Relaxed structures from a DFT study of phenol adsorbed on Si(100)-(2×1), with one H on each dimer atom

They can include metastable forms and reference structures, such as a clean host or a free molecule. Learned potentials proposed many of the starting structures, and made any amorphous part.

A slab (C6H30OSi56), relaxed in r2SCAN+rVV10 with the first 32 atoms held:
93
Lattice="10.8715 0 0 0 10.8715 0 0 0 31" pbc="T T F"
H 0.806 0.806 5.006
H 6.239 0.804 5
H 1.912 1.912 5.006
H 7.35 1.914 5
H 3.524 3.524 5.006
H 8.957 3.522 5
H 4.63 4.63 5.006
H 10.068 4.632 5
H 0.804 6.239 5
H 6.242 6.242 5.006
H 7.348 7.348 5.006
H 1.914 7.35 5
H 3.522 8.957 5
H 8.959 8.959 5.006
H 4.632 10.068 5
H 10.066 10.066 5.006
Si 0 0 5.928
Si 5.436 0 5.928
Si 2.718 2.718 5.928
Si 8.154 2.718 5.928
Si 0 5.436 5.928
Si 5.436 5.436 5.928
Si 2.718 8.154 5.928
Si 8.154 8.154 5.928
Si 4.077 1.359 7.287
Si 9.513 1.359 7.287
Si 1.359 4.077 7.287
Si 6.795 4.077 7.287
Si 4.077 6.795 7.287
Si 9.513 6.795 7.287
Si 1.359 9.513 7.287
Si 6.795 9.513 7.287
Si 8.13 0.023 8.645
Si 5.459 2.694 8.644
Si 10.849 2.741 8.643
Si 8.177 5.413 8.643
Si 2.694 5.459 8.645
Si 0.022 8.131 8.644
Si 5.413 8.177 8.644
Si 2.743 10.848 8.642
Si 1.361 1.358 9.915
Si 4.076 4.075 9.918
Si 6.796 6.795 9.917
Si 9.512 9.512 9.92
Si 6.793 1.359 10.086
Si 9.511 4.077 10.082
Si 1.358 6.796 10.085
Si 4.079 9.515 10.084
Si 0.004 0 11.229
Si 2.717 2.716 11.235
Si 5.436 5.436 11.231
Si 8.15 8.155 11.237
Si 8.155 2.715 11.484
Si 10.867 5.436 11.483
Si 2.718 8.158 11.482
Si 5.437 10.87 11.491
Si 9.59 1.278 12.719
Si 3.994 1.428 12.732
Si 1.428 3.998 12.722
Si 6.724 4.157 12.725
Si 4.155 6.723 12.718
Si 9.435 6.872 12.727
Si 6.875 9.439 12.734
Si 1.283 9.589 12.725
Si 0.5 2.211 13.944
Si 4.914 3.241 13.921
Si 3.213 4.941 13.933
Si 7.644 5.949 13.948
Si 5.938 7.65 13.946
Si 10.367 8.66 13.944
Si 8.671 10.363 13.945
Si 2.201 0.507 13.954
H 2.574 0.132 15.349
H 0.12 2.593 15.337
H 5.278 2.897 15.333
H 2.848 5.309 15.334
H 8.02 5.565 15.343
H 5.542 8.016 15.336
H 10.746 8.282 15.338
H 8.319 10.752 15.333
H 4.988 1.226 16.374
O 5.146 0.322 16.676
H 6.878 2.33 17.033
C 6.403 0.238 17.193
C 7.235 1.348 17.327
H 6.182 9.003 17.486
C 6.85 9.849 17.583
C 8.523 1.186 17.824
H 9.168 2.051 17.917
C 8.139 9.702 18.076
C 8.986 10.8 18.193
H 8.484 8.718 18.372
H 9.991 10.678 18.575

A slab (C6H30OSi56), relaxed in r2SCAN+rVV10 with the first 32 atoms held:
93
Lattice="10.8715 0 0 0 10.8715 0 0 0 31" pbc="T T F"
H 0.806 0.806 5.006
H 6.239 0.804 5
H 1.912 1.912 5.006
H 7.35 1.914 5
H 3.524 3.524 5.006
H 8.957 3.522 5
H 4.63 4.63 5.006
H 10.068 4.632 5
H 0.804 6.239 5
H 6.242 6.242 5.006
H 7.348 7.348 5.006
H 1.914 7.35 5
H 3.522 8.957 5
H 8.959 8.959 5.006
H 4.632 10.068 5
H 10.066 10.066 5.006
Si 0 0 5.928
Si 5.436 0 5.928
Si 2.718 2.718 5.928
Si 8.154 2.718 5.928
Si 0 5.436 5.928
Si 5.436 5.436 5.928
Si 2.718 8.154 5.928
Si 8.154 8.154 5.928
Si 4.077 1.359 7.287
Si 9.513 1.359 7.287
Si 1.359 4.077 7.287
Si 6.795 4.077 7.287
Si 4.077 6.795 7.287
Si 9.513 6.795 7.287
Si 1.359 9.513 7.287
Si 6.795 9.513 7.287
Si 8.13 0.024 8.645
Si 5.458 2.696 8.644
Si 10.848 2.742 8.643
Si 8.177 5.414 8.642
Si 2.695 5.459 8.645
Si 0.023 8.131 8.644
Si 5.412 8.177 8.644
Si 2.741 10.847 8.642
Si 1.359 1.358 9.915
Si 4.077 4.077 9.92
Si 6.794 6.794 9.916
Si 9.513 9.513 9.919
Si 6.793 1.36 10.085
Si 9.512 4.079 10.082
Si 1.359 6.797 10.086
Si 4.074 9.512 10.084
Si 0 0.002 11.234
Si 2.716 2.715 11.23
Si 5.435 5.439 11.235
Si 8.151 8.154 11.232
Si 5.431 0 11.483
Si 8.152 2.723 11.483
Si 0.001 5.435 11.485
Si 2.719 8.153 11.489
Si 9.59 1.291 12.721
Si 3.999 1.436 12.726
Si 1.438 3.999 12.72
Si 6.717 4.155 12.726
Si 4.151 6.715 12.731
Si 9.431 6.867 12.725
Si 6.862 9.434 12.722
Si 1.289 9.597 12.729
Si 0.506 2.217 13.945
Si 4.928 3.225 13.944
Si 3.225 4.921 13.941
Si 7.64 5.946 13.949
Si 10.347 8.68 13.917
Si 8.646 10.379 13.932
Si 2.21 0.515 13.953
Si 5.936 7.65 13.951
H 2.583 0.136 15.348
H 0.123 2.596 15.338
H 5.306 2.847 15.338
H 2.839 5.284 15.326
H 8.025 5.568 15.343
H 5.564 8.038 15.342
H 10.689 8.321 15.331
H 8.282 10.744 15.334
H 1.413 8.568 16.445
O 2.294 8.372 16.787
H 0.229 6.677 16.938
C 2.321 7.085 17.233
C 1.185 6.278 17.26
H 4.415 7.229 17.641
H 0.403 4.335 17.698
C 1.288 4.96 17.688
C 3.547 6.582 17.661
C 2.511 4.442 18.097
C 3.634 5.265 18.088
H 2.588 3.414 18.426
H 4.592 4.875 18.413

A slab (C6H30OSi56), relaxed in r2SCAN+rVV10 with the first 32 atoms held:
93
Lattice="10.8715 0 0 0 10.8715 0 0 0 31" pbc="T T F"
H 0.806 0.806 5.006
H 6.239 0.804 5
H 1.912 1.912 5.006
H 7.35 1.914 5
H 3.524 3.524 5.006
H 8.957 3.522 5
H 4.63 4.63 5.006
H 10.068 4.632 5
H 0.804 6.239 5
H 6.242 6.242 5.006
H 7.348 7.348 5.006
H 1.914 7.35 5
H 3.522 8.957 5
H 8.959 8.959 5.006
H 4.632 10.068 5
H 10.066 10.066 5.006
Si 0 0 5.928
Si 5.436 0 5.928
Si 2.718 2.718 5.928
Si 8.154 2.718 5.928
Si 0 5.436 5.928
Si 5.436 5.436 5.928
Si 2.718 8.154 5.928
Si 8.154 8.154 5.928
Si 4.077 1.359 7.287
Si 9.513 1.359 7.287
Si 1.359 4.077 7.287
Si 6.795 4.077 7.287
Si 4.077 6.795 7.287
Si 9.513 6.795 7.287
Si 1.359 9.513 7.287
Si 6.795 9.513 7.287
Si 8.132 0.023 8.644
Si 5.46 2.694 8.645
Si 10.849 2.741 8.642
Si 8.177 5.413 8.643
Si 2.695 5.459 8.644
Si 0.024 8.131 8.645
Si 5.412 8.177 8.642
Si 2.741 10.848 8.644
Si 1.358 1.358 9.916
Si 4.077 4.076 9.919
Si 6.793 6.795 9.914
Si 9.513 9.512 9.92
Si 6.795 1.357 10.085
Si 9.515 4.077 10.082
Si 1.36 6.794 10.086
Si 4.076 9.51 10.084
Si 0.003 0 11.235
Si 2.718 2.715 11.233
Si 5.438 5.436 11.233
Si 8.15 8.152 11.231
Si 8.159 2.717 11.482
Si -0.001 5.436 11.485
Si 2.716 8.155 11.489
Si 5.436 10.866 11.483
Si 9.59 1.281 12.726
Si 3.998 1.426 12.723
Si 1.431 3.994 12.726
Si 6.727 4.154 12.72
Si 4.161 6.724 12.727
Si 9.435 6.873 12.721
Si 6.871 9.434 12.726
Si 1.279 9.587 12.73
Si 0.51 2.204 13.949
Si 4.944 3.209 13.931
Si 3.245 4.91 13.916
Si 7.652 5.942 13.945
Si 10.356 8.661 13.941
Si 8.66 10.364 13.943
Si 2.213 0.499 13.952
Si 5.949 7.645 13.953
H 2.598 0.126 15.344
H 0.132 2.589 15.343
H 5.309 2.846 15.333
H 2.89 5.251 15.33
H 8.028 5.558 15.338
H 5.567 8.018 15.347
H 10.72 8.28 15.327
H 8.282 10.742 15.338
H 3.082 6.821 16.457
O 2.868 7.688 16.823
H 1.197 5.597 16.873
C 0.781 6.536 17.221
C 1.573 7.682 17.247
H 9.713 5.714 17.597
C 10.326 6.607 17.628
C 1.045 8.886 17.708
H 1.68 9.764 17.727
C 9.784 7.809 18.069
C 10.591 8.942 18.114
H 8.75 7.86 18.383
H 10.183 9.883 18.463

A slab (C6H30OSi56), relaxed in r2SCAN+rVV10 with the first 32 atoms held:
93
Lattice="10.8715 0 0 0 10.8715 0 0 0 31" pbc="T T F"
H 0.806 0.806 5.006
H 6.239 0.804 5
H 1.912 1.912 5.006
H 7.35 1.914 5
H 3.524 3.524 5.006
H 8.957 3.522 5
H 4.63 4.63 5.006
H 10.068 4.632 5
H 0.804 6.239 5
H 6.242 6.242 5.006
H 7.348 7.348 5.006
H 1.914 7.35 5
H 3.522 8.957 5
H 8.959 8.959 5.006
H 4.632 10.068 5
H 10.066 10.066 5.006
Si 0 0 5.928
Si 5.436 0 5.928
Si 2.718 2.718 5.928
Si 8.154 2.718 5.928
Si 0 5.436 5.928
Si 5.436 5.436 5.928
Si 2.718 8.154 5.928
Si 8.154 8.154 5.928
Si 4.077 1.359 7.287
Si 9.513 1.359 7.287
Si 1.359 4.077 7.287
Si 6.795 4.077 7.287
Si 4.077 6.795 7.287
Si 9.513 6.795 7.287
Si 1.359 9.513 7.287
Si 6.795 9.513 7.287
Si 8.13 0.025 8.642
Si 5.459 2.695 8.644
Si 10.847 2.741 8.643
Si 8.176 5.413 8.644
Si 2.696 5.459 8.643
Si 0.024 8.131 8.644
Si 5.412 8.176 8.644
Si 2.742 10.848 8.644
Si 1.357 1.357 9.915
Si 4.078 4.078 9.918
Si 6.793 6.794 9.919
Si 9.513 9.516 9.914
Si 6.795 1.358 10.085
Si 9.512 4.076 10.084
Si 1.363 6.795 10.084
Si 4.077 9.51 10.085
Si 0 -0.001 11.235
Si 2.713 2.719 11.227
Si 5.436 5.434 11.239
Si 8.153 8.16 11.226
Si 8.153 2.716 11.487
Si 0.001 5.437 11.479
Si 2.721 8.152 11.491
Si 5.438 10.867 11.485
Si 9.588 1.281 12.728
Si 3.994 1.431 12.713
Si 1.434 4.001 12.722
Si 6.726 4.156 12.732
Si 4.159 6.718 12.736
Si 9.436 6.876 12.708
Si 6.87 9.43 12.729
Si 1.281 9.587 12.728
Si 2.209 0.509 13.942
Si 0.506 2.213 13.944
Si 4.918 3.224 13.924
Si 3.217 4.929 13.948
Si 7.667 5.943 13.944
Si 10.363 8.655 13.944
Si 8.661 10.36 13.945
Si 5.954 7.638 13.957
H 2.594 0.137 15.336
H 0.132 2.594 15.339
H 5.275 2.804 15.317
H 2.83 5.292 15.342
H 8.108 5.565 15.31
H 5.573 8.03 15.346
H 10.737 8.27 15.338
H 8.284 10.739 15.341
H 4.901 4.095 16.961
H 6.869 2.959 17.172
O 5.128 4.99 17.238
C 7.291 3.928 17.419
C 6.466 5.048 17.493
H 9.293 3.19 17.582
C 8.654 4.062 17.651
C 6.998 6.29 17.825
H 6.336 7.145 17.886
C 9.198 5.302 17.964
H 10.262 5.404 18.141
C 8.361 6.41 18.057
H 8.773 7.38 18.308
